Relaxed structures: GaAlBi2

In GaAlBi2, every Al atom was replaced by In or Au. Each began in the structure of GaAlBi2, and the atoms and the lattice relaxed within its symmetry.

GaAlBi2 (R3m), relaxed in vdW-DF3-opt1 (Quantum ESPRESSO):
{"group": "R3m", "cell": {"a": 4.495, "c": 21.995}, "sites": [["Al", "3a", 0, 0, 0.5003], ["Bi", "3a", 0, 0, 0.3749], ["Bi", "3a", 0, 0, 0.8751], ["Ga", "3a", 0, 0, 0.0001]]}

GaAlBi2 (R3m), relaxed in HSE06 (our DFT code):
{"group": "R3m", "cell": {"a": 4.497, "c": 21.987}, "sites": [["Al", "3a", 0, 0, 0.5004], ["Bi", "3a", 0, 0, 0.375], ["Bi", "3a", 0, 0, 0.875], ["Ga", "3a", 0, 0, 0.0001]]}

GaAlBi2 (R3m), relaxed in vdW-DF (SIESTA):
{"group": "R3m", "cell": {"a": 4.657, "c": 22.807}, "sites": [["Al", "3a", 0, 0, 0.4997], ["Bi", "3a", 0, 0, 0.1255], ["Bi", "3a", 0, 0, 0.6244], ["Ga", "3a", 0, 0, 0]]}

GaInBi2 (R3m), relaxed in r2SCAN (our DFT code):
{"group": "R3m", "cell": {"a": 4.637, "c": 22.764}, "sites": [["Bi", "3a", 0, 0, 0.1202], ["Bi", "3a", 0, 0, 0.6292], ["Ga", "3a", 0, 0, 0.9995], ["In", "3a", 0, 0, 0.5008]]}

GaInBi2 (R3m), relaxed in vdW-DF3-opt1 (Quantum ESPRESSO):
{"group": "R3m", "cell": {"a": 4.622, "c": 22.747}, "sites": [["Bi", "3a", 0, 0, 0.3708], ["Bi", "3a", 0, 0, 0.8799], ["Ga", "3a", 0, 0, 0.0007], ["In", "3a", 0, 0, 0.4989]]}

GaInBi2 (R3m), relaxed in HSE06 (our DFT code):
{"group": "R3m", "cell": {"a": 4.638, "c": 22.706}, "sites": [["Bi", "3a", 0, 0, 0.3709], ["Bi", "3a", 0, 0, 0.8795], ["Ga", "3a", 0, 0, 0.0007], ["In", "3a", 0, 0, 0.4994]]}

GaAuBi2 (R3m), relaxed in PBEsol (our DFT code):
{"group": "R3m", "cell": {"a": 4.394, "c": 22.685}, "sites": [["Au", "3a", 0, 0, 0.5028], ["Bi", "3a", 0, 0, 0.1218], ["Bi", "3a", 0, 0, 0.6244], ["Ga", "3a", 0, 0, 0.0006]]}

GaAuBi2 (R3m), relaxed in vdW-DF3-opt1 (Quantum ESPRESSO):
{"group": "R3m", "cell": {"a": 4.405, "c": 22.798}, "sites": [["Au", "3a", 0, 0, 0.503], ["Bi", "3a", 0, 0, 0.1215], ["Bi", "3a", 0, 0, 0.6245], ["Ga", "3a", 0, 0, 0.0006]]}

GaAuBi2 (R3m), relaxed in HSE06 (our DFT code):
{"group": "R3m", "cell": {"a": 4.429, "c": 22.78}, "sites": [["Au", "3a", 0, 0, 0.497], ["Bi", "3a", 0, 0, 0.3743], ["Bi", "3a", 0, 0, 0.8787], ["Ga", "3a", 0, 0, 0.0004]]}

GaAuBi2 (R3m), relaxed in vdW-DF (SIESTA):
{"group": "R3m", "cell": {"a": 4.618, "c": 23.682}, "sites": [["Au", "3a", 0, 0, 0.5032], ["Bi", "3a", 0, 0, 0.121], ["Bi", "3a", 0, 0, 0.6257], ["Ga", "3a", 0, 0, 0.9998]]}
